Relaxed point defects in La2Si2O7 (P-1)

Each is one defect in a periodic cell, named by the atoms that it adds and removes. Nearby atoms may have rearranged, and its site needn't be the most stable one. Unless it was free, the lattice is the bulk crystal's, which may come from another functional.

One Si vacancy (La24O84Si23), relaxed in r2SCAN:
131
Lattice="-6.9499 -6.8785 0.0353 -13.3692 -5.296 12.4616 -27.4112 -6.8923 0.0852" pbc="T T T"
O -8.958 -6.209 0.24
O -22.603 -6.193 0.263
O -15.785 -6.187 0.272
O -6.913 -2.135 0.545
O -31.691 -11.519 0.637
O -11.101 -4.649 0.593
O -20.631 -9.052 0.68
O -27.453 -9.045 0.67
O -17.905 -4.618 0.694
Si -12.656 -8.033 1.052
Si -26.296 -8.006 1.177
Si -19.459 -8.02 1.165
Si -9.805 -5.26 1.312
Si -30.394 -12.113 1.368
Si -16.599 -5.242 1.378
La -16.012 -8.507 1.705
La -29.57 -8.499 1.791
La -22.768 -8.468 1.821
O -20.098 -6.781 1.949
La -6.309 -4.352 1.938
O -4.692 -2.064 1.935
O -33.922 -13.66 1.979
La -26.877 -11.217 2.045
O -13.19 -6.822 1.961
La -13.08 -4.332 1.991
O -8.841 -4.15 2.002
O -29.426 -11.015 2.083
O -22.561 -11.039 2.119
O -25.289 -8.874 2.131
O -18.472 -8.913 2.132
O -30.786 -13.172 2.527
O -16.975 -6.342 2.504
O -10.198 -6.336 2.464
O -14.315 -9.195 3.564
O -27.91 -9.288 3.7
O -21.028 -9.293 3.715
La -12.161 -8.128 4.13
O -25.312 -10.811 4.23
O -11.542 -3.984 4.247
O -34.361 -12.249 4.275
O -23.247 -8.099 4.326
O -13.71 -5.478 4.338
O -37.087 -15.007 4.435
O -27.507 -12.267 4.41
O -32.327 -10.598 4.443
La -25.703 -8.287 4.445
O -16.447 -8.032 4.437
La -18.877 -8.275 4.455
La -16.117 -5.404 4.544
La -9.299 -5.432 4.523
La -29.904 -12.277 4.579
Si -15.22 -8.972 4.9
Si -28.901 -9.011 4.964
Si -22.042 -8.979 4.953
Si -33.159 -11.748 5.249
Si -26.225 -11.731 5.211
Si -12.456 -4.943 5.19
O -32.072 -13.005 5.419
O -11.527 -6.22 5.637
O -18.318 -6.103 5.626
O -8.739 -3.409 5.647
O -29.382 -10.293 5.799
O -22.549 -10.26 5.77
O -14.195 -8.124 5.926
O -21.135 -8.003 5.948
O -27.952 -8.056 5.96
O -19.84 -11.011 6.602
O -26.626 -10.857 6.557
O -33.608 -11.521 6.777
O -18.383 -8.803 6.801
O -25.236 -8.606 6.882
O -15.605 -6.067 6.911
O -36.332 -12.964 6.987
O -29.568 -12.931 7.015
Si -14.658 -7.335 7.324
Si -35.419 -14.245 7.408
Si -21.568 -7.254 7.372
Si -18.848 -10.113 7.609
Si -25.701 -9.952 7.626
La -32.011 -13.235 7.894
La -17.855 -6.77 7.966
La -35.522 -10.824 8.06
La -22.04 -10.759 8.142
O -13.355 -6.881 8.145
O -20.267 -6.638 8.101
O -10.69 -4.16 8.112
O -36.406 -15.249 8.209
La -38.427 -13.708 8.157
O -24.492 -10.885 8.173
La -28.847 -10.829 8.192
O -32.283 -9.563 8.166
O -15.563 -8.303 8.25
O -34.231 -13.795 8.378
O -31.383 -10.671 8.37
O -22.271 -8.31 8.364
O -26.724 -9.775 8.888
O -19.804 -9.813 8.893
O -33.4 -9.799 9.061
O -30.861 -12.67 9.98
O -16.928 -5.825 9.975
O -37.503 -12.755 10.116
O -18.28 -8 10.401
O -42.934 -17.06 10.465
O -22.427 -10.152 10.459
O -29.227 -10.107 10.493
O -25.191 -8.016 10.514
La -20.861 -7.858 10.484
O -13.87 -5.42 10.548
O -38.913 -14.862 10.6
La -41.444 -14.733 10.628
O -27.69 -12.281 10.589
La -34.625 -14.737 10.666
O -34.352 -12.307 10.71
La -24.927 -10.516 10.749
La -18.063 -10.528 10.728
La -31.729 -10.505 10.873
Si -31.142 -13.769 11.147
Si -17.322 -6.898 11.122
Si -37.921 -13.785 11.296
Si -35.025 -11.051 11.431
Si -28.245 -11.037 11.419
Si -21.415 -11.048 11.386
O -29.806 -14.348 11.831
O -27.05 -10.056 11.94
O -20.233 -10.036 11.876
O -16.043 -7.5 11.88
O -40.837 -16.886 12.005
O -36.636 -14.403 12.029
O -25.151 -12.828 12.207
O -31.901 -12.854 12.33
O -38.758 -12.809 12.342
